Relaxed structures from a DFT study of a free-standing (001) film of 5 cation layers cut from rutile (P42/mnm) SnO2; bare

They can include metastable forms, forms that only their symmetry keeps from distorting, and reference structures, such as a clean host or a free molecule. Many lattices were held, and may come from another functional. Learned potentials proposed many of the starting structures, and made any amorphous part.

A film (10 O and 5 Sn atoms), relaxed in r2SCAN+rVV10:
15
Lattice="4.7479 0 0 0 4.7479 0 0 0 20.6" pbc="T T F"
O 1.356 1.358 7.003
O 3.361 3.363 7.002
Sn 4.733 4.734 7.248
Sn 2.359 2.361 8.609
O 3.784 0.935 8.739
O 0.933 3.786 8.739
O 1.44 1.442 10.3
O 3.278 3.28 10.3
Sn 4.733 4.735 10.3
O 3.784 0.935 11.861
O 0.933 3.786 11.861
Sn 2.359 2.361 11.991
Sn 4.733 4.735 13.351
O 1.357 1.358 13.597
O 3.362 3.363 13.598
